Relaxed surfaces of Hf3ZrN4 (P63/mmc)

Miller indices refer to the conventional cell with roughly a = 3.2 Å, c = 21.3 Å. A slab's termination, or an adsorbate's site, needn't be the most stable one. Unless it was free, the lattice is the bulk crystal's, which may come from another functional.

A (10-10) slab with OH added as an adsorbate (HHf48N64OZr16), relaxed in RPBE with the first 64 atoms held:
130
Lattice="6.4518 0 0 0 21.4377 0 0 0 30.8309" pbc="T T F"
Zr 0 16.078 6.597
Zr 3.226 16.078 6.597
N 1.613 14.625 7.276
N 4.839 14.625 7.276
N 1.613 17.532 7.276
N 4.839 17.532 7.276
Hf 0 13.453 8.295
Hf 3.226 13.453 8.295
Hf 0 18.703 8.295
Hf 3.226 18.703 8.295
N 1.613 12.052 9.058
N 4.839 12.052 9.058
N 1.613 20.105 9.058
N 4.839 20.105 9.058
Zr 1.613 16.078 9.205
Zr 4.839 16.078 9.205
Hf 0 10.849 10.099
Hf 3.226 10.849 10.099
N 0 14.65 10.07
N 3.226 14.65 10.07
N 0 17.507 10.07
N 3.226 17.507 10.07
Hf 0 21.307 10.099
Hf 3.226 21.307 10.099
N 1.613 1.309 10.83
N 4.839 1.309 10.83
N 1.613 9.41 10.83
N 4.839 9.41 10.83
Hf 1.613 13.387 11.035
Hf 4.839 13.387 11.035
Hf 1.613 18.769 11.035
Hf 4.839 18.769 11.035
Hf 0 2.52 11.851
Hf 3.226 2.52 11.851
Hf 0 8.199 11.851
Hf 3.226 8.199 11.851
N 0 12.076 11.882
N 3.226 12.076 11.882
N 0 20.08 11.882
N 3.226 20.08 11.882
Zr 0 16.078 12.019
Zr 3.226 16.078 12.019
N 1.613 3.859 12.626
N 4.839 3.859 12.626
N 1.613 6.86 12.626
N 4.839 6.86 12.626
Hf 1.613 10.777 12.797
Hf 4.839 10.777 12.797
Hf 1.613 21.379 12.797
Hf 4.839 21.379 12.797
N 1.613 14.684 12.914
N 4.839 14.684 12.914
N 1.613 17.472 12.914
N 4.839 17.472 12.914
Zr 0 5.359 13.463
Zr 3.226 5.359 13.463
N 0 1.363 13.613
N 3.226 1.363 13.613
N 0 9.356 13.613
N 3.226 9.356 13.613
Hf 0 13.38 13.732
Hf 3.226 13.38 13.732
Hf 0 18.777 13.732
Hf 3.226 18.777 13.732
Hf 1.613 2.661 14.597
Hf 4.839 2.661 14.595
Hf 1.613 8.058 14.597
Hf 4.839 8.058 14.595
N 1.613 12.083 14.719
N 4.839 12.084 14.717
N 1.613 20.074 14.719
N 4.839 20.073 14.717
Zr 1.613 16.078 14.865
Zr 4.839 16.078 14.865
N 0.001 3.963 15.416
N 3.225 3.963 15.416
N 0.001 6.756 15.415
N 3.225 6.756 15.415
Hf 3.227 0.059 15.536
Hf 6.45 0.059 15.536
Hf 3.227 10.66 15.535
Hf 6.45 10.66 15.535
N 0 14.574 15.705
N 3.226 14.574 15.705
N 0 17.582 15.705
N 3.226 17.582 15.705
Zr 1.613 5.359 16.314
Zr 4.839 5.359 16.314
N 4.839 1.361 16.449
N 4.839 9.358 16.449
N 1.613 1.358 16.451
N 1.613 9.361 16.451
Hf 1.613 13.241 16.482
Hf 4.839 13.239 16.482
Hf 1.613 18.916 16.482
Hf 4.839 18.918 16.482
Hf 0.001 2.67 17.297
Hf 3.224 2.67 17.297
Hf 0.001 8.049 17.296
Hf 3.225 8.049 17.296
N 0.002 12.026 17.499
N 3.224 12.026 17.499
N 0.002 20.131 17.499
N 3.224 20.131 17.499
Hf 1.613 0.133 18.237
Hf 4.839 0.128 18.227
Hf 1.613 10.587 18.236
Hf 4.839 10.592 18.226
N 1.613 3.927 18.263
N 4.839 3.927 18.252
N 1.613 6.792 18.262
N 4.839 6.792 18.251
Zr 3.23 5.36 19.119
Zr 6.448 5.36 19.119
N 0 1.336 19.278
N 3.225 1.336 19.278
N 0 9.384 19.277
N 3.225 9.384 19.277
Hf 4.839 2.728 20.025
Hf 4.839 7.991 20.024
Hf 1.613 2.759 20.057
Hf 1.613 7.961 20.055
N 3.231 3.914 21.041
N 6.447 3.914 21.041
N 3.231 6.806 21.038
N 6.446 6.806 21.038
Zr 4.839 5.36 21.68
Zr 1.613 5.362 21.87
O 1.613 5.379 23.866
H 1.613 5.385 24.83
